Relaxed surfaces of CuSb (P63/mmc)

Miller indices refer to the conventional cell with roughly a = 4.2 Å, c = 5.1 Å. A slab's termination, or an adsorbate's site, needn't be the most stable one. Unless it was free, the lattice is the bulk crystal's, which may come from another functional.

A (10-11) slab (12 Cu and 12 Sb atoms), relaxed in r2SCAN:
24
Lattice="6.5886 0 0 -2.6521 7.9285 0 0 0 23.1319" pbc="T T F"
Cu 3.775 7.811 7.757
Sb 1.428 7.047 8.336
Sb 2.824 3.135 8.447
Sb -0.143 2.175 8.765
Cu 0.644 4.601 8.821
Sb -1.57 5.9 8.779
Cu 1.957 0.564 8.865
Cu 4.071 1.278 9.972
Cu 2.615 5.314 10.104
Sb 1.492 0.5 11.446
Cu -0.673 2.045 11.535
Sb 3.584 3.346 11.562
Sb 0.311 4.569 11.57
Cu 4.568 5.87 11.597
Sb 2.403 7.414 11.686
Cu 1.28 2.601 13.028
Cu -0.176 6.637 13.159
Cu 3.251 3.313 14.311
Cu 1.938 7.351 14.266
Sb 5.465 2.015 14.353
Sb 4.038 5.74 14.367
Sb 1.071 4.779 14.685
Sb 2.467 0.868 14.796
Cu 0.12 0.104 15.375

A (10-11) slab with H added as an adsorbate (12 Cu, 1 H and 12 Sb atoms), relaxed in r2SCAN with the first 13 atoms held:
25
Lattice="6.5886 0 0 -2.6521 7.9285 0 0 0 23.1319" pbc="T T F"
Cu 3.775 7.811 6.507
Sb 1.428 7.047 7.086
Sb 2.824 3.135 7.197
Sb -0.143 2.175 7.515
Sb -1.57 5.9 7.529
Cu 1.957 0.564 7.615
Cu 0.644 4.601 7.571
Cu 4.071 1.278 8.722
Cu 2.615 5.314 8.854
Sb 1.492 0.5 10.196
Cu -0.673 2.045 10.285
Sb 0.311 4.569 10.32
Cu 4.568 5.87 10.347
Sb 3.584 3.333 10.33
Sb 2.386 7.398 10.609
Cu 1.328 2.626 11.718
Cu -0.097 6.597 11.917
Sb 4.111 5.843 13.01
Sb 5.6 2.388 13.144
Cu 3.231 3.374 13.094
Cu 1.836 7.335 13.239
Sb 2.305 0.872 13.508
Sb 0.976 4.657 13.536
Cu -0.059 0.235 14.175
H 2.419 7.718 14.72

A (10-11) slab with H added as an adsorbate (12 Cu, 1 H and 12 Sb atoms), relaxed in r2SCAN with the first 13 atoms held:
25
Lattice="6.5886 0 0 -2.6521 7.9285 0 0 0 23.1319" pbc="T T F"
Cu 3.775 7.811 6.507
Sb 1.428 7.047 7.086
Sb 2.824 3.135 7.197
Sb -0.143 2.175 7.515
Sb -1.57 5.9 7.529
Cu 1.957 0.564 7.615
Cu 0.644 4.601 7.571
Cu 4.071 1.278 8.722
Cu 2.615 5.314 8.854
Sb 1.492 0.5 10.196
Cu -0.673 2.045 10.285
Sb 0.311 4.569 10.32
Cu 4.568 5.87 10.347
Sb 3.647 3.358 10.384
Sb 2.32 7.397 10.44
Cu 1.257 2.58 11.844
Cu -0.065 6.622 11.84
Cu -2.315 7.445 12.468
Sb 5.438 1.772 13.1
Cu 3.249 3.284 13.064
Cu 1.921 7.227 13.099
H 4.36 4.475 13.185
Sb 2.436 0.77 13.622
Sb 0.968 4.735 13.567
Sb 3.656 5.706 14.36

A (10-11) slab with H added as an adsorbate (12 Cu, 1 H and 12 Sb atoms), relaxed in r2SCAN with the first 13 atoms held:
25
Lattice="6.5886 0 0 -2.6521 7.9285 0 0 0 23.1319" pbc="T T F"
Cu 3.775 7.811 6.507
Sb 1.428 7.047 7.086
Sb 2.824 3.135 7.197
Sb -0.143 2.175 7.515
Sb -1.57 5.9 7.529
Cu 1.957 0.564 7.615
Cu 0.644 4.601 7.571
Cu 4.071 1.278 8.722
Cu 2.615 5.314 8.854
Sb 1.492 0.5 10.196
Cu -0.673 2.045 10.285
Sb 0.311 4.569 10.32
Cu 4.568 5.87 10.347
Sb 3.67 3.375 10.418
Sb 2.233 7.385 10.435
Cu 1.045 2.538 11.985
Cu -0.311 6.528 12.049
Cu 0.145 0.009 12.336
Cu 3.241 3.265 12.996
Cu 1.88 7.255 13.149
Sb 2.472 0.833 13.566
Sb 5.381 1.896 13.605
Sb 1.03 4.741 13.552
Sb 3.92 5.648 13.659
H 2.029 0.742 15.218

A (10-11) slab (12 Cu and 12 Sb atoms), relaxed in r2SCAN with the first 13 atoms held:
24
Lattice="6.5886 0 0 -2.6521 7.9285 0 0 0 23.1319" pbc="T T F"
Cu 3.775 7.811 6.507
Sb 1.428 7.047 7.086
Sb 2.824 3.135 7.197
Sb -0.143 2.175 7.515
Sb -1.57 5.9 7.529
Cu 1.957 0.564 7.615
Cu 0.644 4.601 7.571
Cu 4.071 1.278 8.722
Cu 2.615 5.314 8.854
Sb 1.492 0.5 10.196
Cu -0.673 2.045 10.285
Sb 0.311 4.569 10.32
Cu 4.568 5.87 10.347
Sb 3.669 3.376 10.429
Sb 2.221 7.373 10.42
Cu 1.124 2.519 11.912
Cu -0.171 6.61 11.919
Cu -2.427 7.7 12.328
Cu 3.187 3.262 13
Cu 1.879 7.266 13.127
Sb 5.351 1.86 13.252
Sb 0.988 4.754 13.542
Sb 2.412 0.796 13.686
Sb 3.825 5.61 13.819
